Relaxed crystal structures

LiMnF3 (P-3c1), relaxed in r2SCAN+U:
{"group": "P-3c1", "cell": {"a": 5.31, "c": 12.953}, "sites": [["Mn", "2a", 0, 0, 0.25], ["Li", "2b", 0, 0, 0], ["Li", "4d", "1/3", "2/3", 0.8532], ["Mn", "4d", "1/3", "2/3", 0.6221], ["F", "6f", 0.3882, 0, 0.25], ["F", "12g", 0.6878, 0.7168, 0.908]]}

Li2MnF4 (Pmmn), relaxed in r2SCAN+U:
{"group": "Pmmn", "origin": 2, "cell": {"a": 4.123, "b": 6.638, "c": 6.268}, "sites": [["Li", "4e", 0.25, 0.0212, 0.1487], ["Mn", "2a", 0.25, 0.25, 0.6374], ["F", "2a", 0.25, 0.25, 0.3206], ["F", "2b", 0.25, 0.75, 0.3051], ["F", "4e", 0.25, 0.0192, 0.8523]]}

Na2MnGeF6 (R3), relaxed in r2SCAN+U:
{"group": "R3", "cell": {"a": 5.734, "c": 14.335}, "sites": [["Na", "3a", 0, 0, 0.295], ["Na", "3a", 0, 0, 0.7962], ["Mn", "3a", 0, 0, 0.011], ["Ge", "3a", 0, 0, 0.5129], ["F", "9b", 0.0661, 0.3588, 0.0826], ["F", "9b", 0.6129, 0.9451, 0.5808]]}

LiMnF3 (Cc), relaxed in r2SCAN+U:
{"group": "Cc", "cell": {"a": 9.025, "b": 26.181, "c": 5.598, "beta": 122.71}, "sites": [["Li", "4a", 0.1445, 0.2498, 0.4335], ["Li", "4a", 0.1476, 0.6451, 0.4062], ["Li", "4a", 0.1421, 0.8539, 0.4061], ["Li", "4a", 0.356, 0.4415, 0.0852], ["Li", "4a", 0.3599, 0.0574, 0.0866], ["Mn", "4a", 0.3547, 0.2501, 0.0579], ["Mn", "4a", 0.3561, 0.6539, 0.0454], ["Mn", "4a", 0.3561, 0.8466, 0.0491], ["Mn", "4a", 0.1447, 0.4554, 0.451], ["Mn", "4a", 0.1479, 0.0456, 0.4464], ["F", "4a", 0.1037, 0.2153, 0.7428], ["F", "4a", 0.2385, 0.3108, 0.7388], ["F", "4a", 0.4089, 0.2241, 0.7457], ["F", "4a", 0.1011, 0.617, 0.7485], ["F", "4a", 0.2373, 0.7138, 0.7444], ["F", "4a", 0.403, 0.6244, 0.7405], ["F", "4a", 0.106, 0.8151, 0.7485], ["F", "4a", 0.2457, 0.9098, 0.748], ["F", "4a", 0.4154, 0.8224, 0.7446], ["F", "4a", 0.0993, 0.4219, 0.7492], ["F", "4a", 0.2627, 0.5152, 0.7493], ["F", "4a", 0.4016, 0.4176, 0.7498], ["F", "4a", 0.0842, 0.0247, 0.7491], ["F", "4a", 0.258, 0.1096, 0.7506], ["F", "4a", 0.3953, 0.0121, 0.7466]]}

Li2MnF6 (R3), relaxed in r2SCAN+U:
{"group": "R3", "cell": {"a": 4.945, "c": 13.513}, "sites": [["Li", "3a", 0, 0, 0.493], ["Li", "3a", 0, 0, 0.693], ["Mn", "3a", 0, 0, 0.0036], ["F", "9b", 0.2923, 0.982, 0.0817], ["F", "9b", 0.7245, 0.0486, 0.9297]]}

Li3MnF6 (P1), relaxed in r2SCAN+U:
{"group": "P1", "cell": {"a": 4.963, "b": 4.98, "c": 5.331, "alpha": 89.29, "beta": 62.51, "gamma": 61.49}, "sites": [["Li", "1a", 0, 0, 0], ["Li", "1a", 0.0091, 0.457, 0.4819], ["Li", "1a", 0.4349, 0.2622, 0.8617], ["Mn", "1a", 0.4205, 0.7661, 0.3846], ["F", "1a", 0.2539, 0.5445, 0.6366], ["F", "1a", 0.2559, 0.6812, 0.1641], ["F", "1a", 0.546, 0.8567, 0.6423], ["F", "1a", 0.5476, 0.0248, 0.1677], ["F", "1a", 0.9154, 0.1697, 0.6808], ["F", "1a", 0.9379, 0.367, 0.1663]]}
